Relaxed point defects in Ba3Ga2N4 (Pnna)

Each is one defect in a periodic cell, named by the atoms that it adds and removes. Nearby atoms may have rearranged, and its site needn't be the most stable one. Unless it was free, the lattice is the bulk crystal's, which may come from another functional.

Ga in place of one Ba atom (Ba23Ga17N32, charge +1), loosely relaxed in r2SCAN:
72
Lattice="-6.2092 0 -10.0635 -6.2092 0 10.0635 -6.2092 10.4907 0" pbc="T T T"
Ba -10.073 7.162 -9.225
N -6.499 1.079 -8.979
N -9.134 4.283 -8.347
Ga -8.473 2.772 -7.371
Ga -7.721 5.298 -7.349
N -12.711 9.402 -6.58
N -7.087 3.659 -6.361
N -8.352 6.822 -6.283
Ba -5.466 1.492 -6.111
Ba -10.04 8.939 -6.073
Ba -10.86 5.316 -5.97
Ba -8.548 1.578 -4.227
Ba -7.758 5.222 -4.037
Ba -13.106 8.798 -4.049
N -11.524 6.714 -3.73
N -10.124 3.614 -3.612
N -9.544 9.49 -3.424
N -6.107 1.071 -3.325
N -15.716 9.513 -3.323
Ga -10.833 5.213 -2.67
Ga -10.328 7.855 -2.573
Ga -11.47 2.622 -2.488
Ga -5.207 2.657 -2.508
Ga -4.725 0.023 -2.374
N -12.283 4.227 -1.691
N -6.084 4.265 -1.665
N -9.391 6.258 -1.742
N -3.964 1.541 -1.334
N -11.502 8.947 -1.329
N -10.351 1.461 -1.14
Ba -8.049 10.274 -1.033
Ba -8.6 3.542 -0.825
Ba -13.073 6.89 -0.8
Ba -6.884 6.906 -0.817
Ba -14.154 10.445 -0.848
Ga -11.354 0.31 0.079
Ba -11.696 3.54 0.913
Ba -5.489 3.645 0.917
Ba -9.976 6.812 0.896
Ba -10.972 10.444 0.916
N -14.403 8.903 1.245
N -7.063 1.549 1.302
N -8.446 8.878 1.306
N -9.187 4.181 1.775
N -12.462 6.223 1.778
N -6.346 6.226 1.804
Ga -7.608 10.407 2.19
Ga -13.933 10.477 2.314
Ga -8.27 2.583 2.547
Ga -13.314 7.862 2.535
Ga -7.26 7.808 2.591
Ga -7.776 5.197 2.766
N -2.862 1.04 3.058
N -12.447 9.493 3.309
N -9.042 0.963 3.404
N -7.061 3.682 3.787
N -8.497 6.718 3.782
Ba -5.507 1.633 4.145
Ba -10.883 5.285 4.14
Ba -9.917 8.894 4.067
Ba -13.203 8.827 5.771
Ba -8.654 1.676 5.949
Ba -7.744 5.225 6.013
N -10.2 3.793 6.393
N -11.622 6.878 6.517
N -6.119 1.015 6.759
Ga -10.884 5.296 7.434
Ga -10.267 7.893 7.528
Ga -4.713 0.003 7.633
N -9.435 6.346 8.387
N -11.45 9.173 9.057
Ba -8.643 3.657 9.163

Ga in place of one Ba atom (Ba23Ga17N32, charge -1), loosely relaxed in r2SCAN:
72
Lattice="-6.2092 0 -10.0635 -6.2092 0 10.0635 -6.2092 10.4907 0" pbc="T T T"
Ba -10.055 6.952 -9.174
N -7.258 1.494 -8.87
N -9.209 4.135 -8.234
Ga -8.342 2.483 -7.502
Ga -7.806 5.123 -7.264
N -12.499 9.319 -6.934
N -8.431 6.738 -6.307
N -7.249 3.51 -6.091
Ba -10.891 5.252 -5.987
Ba -9.982 8.964 -5.932
Ga -5.701 2.097 -5.59
Ba -13.07 9 -4.279
Ba -8.64 1.675 -4.201
Ba -7.779 5.313 -4.01
N -10.248 3.743 -3.727
N -11.594 6.829 -3.746
N -5.973 1.231 -3.613
N -15.632 9.538 -3.256
N -9.454 9.505 -3.329
Ga -10.913 5.286 -2.706
Ga -5.178 2.75 -2.573
Ga -11.442 2.655 -2.495
Ga -10.387 7.926 -2.544
Ga -4.665 0.09 -2.428
Ga -10.861 0.047 -2.242
N -6.1 4.314 -1.758
N -12.305 4.269 -1.683
N -9.514 6.316 -1.717
N -11.671 9.07 -1.463
N -4.054 1.602 -1.368
N -10.249 1.606 -1.227
Ba -1.492 0.033 -1.008
Ba -14.029 10.465 -0.957
Ba -8.643 3.633 -0.888
Ba -13.11 6.91 -0.857
Ba -6.943 6.951 -0.864
Ba -5.509 3.597 0.83
Ba -4.545 0.018 0.872
Ba -10.034 6.784 0.934
Ba -11.766 3.541 0.965
Ba -10.825 0.22 1.238
N -6.965 1.472 1.242
N -14.484 8.838 1.195
N -8.474 8.856 1.234
N -9.167 4.102 1.705
N -6.392 6.135 1.659
N -12.575 6.057 1.782
Ga -13.77 10.351 2.237
Ga -7.735 10.396 2.28
Ga -7.247 7.759 2.432
Ga -8.225 2.493 2.482
Ga -13.386 7.729 2.517
Ga -7.772 5.135 2.693
N -12.38 9.306 3.202
N -8.877 0.811 3.284
N -2.973 0.856 3.321
N -7.094 3.632 3.748
N -8.457 6.692 3.678
Ba -10.818 5.148 4.095
Ba -5.519 1.587 4.178
Ba -9.959 8.799 4.19
Ba -8.792 1.699 5.747
Ba -13.088 8.929 5.845
Ba -7.736 5.262 5.994
N -10.119 3.856 6.399
N -11.522 6.876 6.353
N -6.093 1.021 6.785
Ga -10.85 5.356 7.39
Ga -10.311 7.944 7.602
N -9.428 6.324 8.401
N -11.504 8.994 8.858
Ba -8.616 3.609 9.208
